Relaxed point defects in Tl2Ag5O6 (P-31m)

Each is one defect in a periodic cell, named by the atoms that it adds and removes. Nearby atoms may have rearranged, and its site needn't be the most stable one. Unless it was free, the lattice is the bulk crystal's, which may come from another functional.

One O vacancy (Ag30O35Tl12), relaxed in r2SCAN:
77
Lattice="-8.9237 -5.1521 0 8.9237 -5.1521 0 17.8473 0 12.704" pbc="T T T"
Tl -0.024 -6.866 0.004
Tl 5.963 -6.856 0.009
Tl -0.024 -3.438 0.004
Tl 5.963 -3.448 0.009
O 4.788 -8.453 1.247
O 4.788 -1.851 1.247
O -1.078 -8.421 1.279
O 1.868 -7.099 1.291
O -0.741 -5.152 1.288
O 5.141 -5.152 1.255
O 1.868 -3.205 1.291
O -1.078 -1.883 1.279
Ag -2.924 -5.152 1.727
Ag 2.937 -5.152 1.742
Ag 8.934 -5.152 1.8
Ag 11.567 -5.152 3.13
Ag 1.432 -7.796 3.171
Ag 4.412 -7.808 3.179
Ag 7.395 -7.741 3.184
Ag 0.019 -5.152 3.208
Ag 5.873 -5.152 3.192
Ag 7.395 -2.563 3.184
Ag 1.432 -2.508 3.171
Ag 4.412 -2.496 3.179
Ag 3.027 -5.152 4.702
Ag 8.867 -5.152 4.657
Ag 14.797 -5.152 4.657
O 7.031 -8.425 5.099
O 4.057 -7.089 5.08
O 9.99 -7.039 5.089
O 0.814 -5.152 5.109
O 6.674 -5.152 5.097
O 12.616 -5.152 5.056
O 9.99 -3.265 5.089
O 4.057 -3.216 5.08
O 7.031 -1.879 5.099
Tl 8.912 -8.591 6.354
Tl 5.934 -6.879 6.356
Tl 11.889 -6.842 6.353
Tl 11.889 -3.462 6.353
Tl 5.934 -3.425 6.356
Tl 8.912 -1.713 6.354
O 10.792 -8.377 7.608
O 7.815 -7.062 7.623
O 13.775 -7.038 7.611
O 5.159 -5.152 7.618
O 17.083 -5.152 7.632
O 13.775 -3.267 7.611
O 7.815 -3.242 7.623
O 10.792 -1.928 7.608
O 11.126 -5.152 7.668
Ag 2.947 -5.152 7.975
Ag 8.913 -5.152 8.027
Ag 14.889 -5.152 8.076
Ag 10.407 -7.724 9.529
Ag 13.398 -7.72 9.512
Ag 16.352 -7.719 9.538
Ag 5.959 -5.152 9.523
Ag 17.857 -5.152 9.54
Ag 10.407 -2.58 9.529
Ag 13.398 -2.585 9.512
Ag 16.352 -2.585 9.538
Ag 11.852 -5.152 9.609
Ag 20.791 -5.152 10.899
Ag 8.916 -5.152 10.951
Ag 14.802 -5.152 11.019
O 13.038 -8.447 11.408
O 24.591 -5.152 11.437
O 13.038 -1.857 11.408
O 18.952 -8.402 11.465
O 15.946 -7.047 11.456
O 18.62 -5.152 11.463
O 15.946 -3.257 11.456
O 18.952 -1.902 11.465
O 12.567 -5.152 11.589
Tl 20.839 -8.47 12.649
Tl 20.839 -1.834 12.649
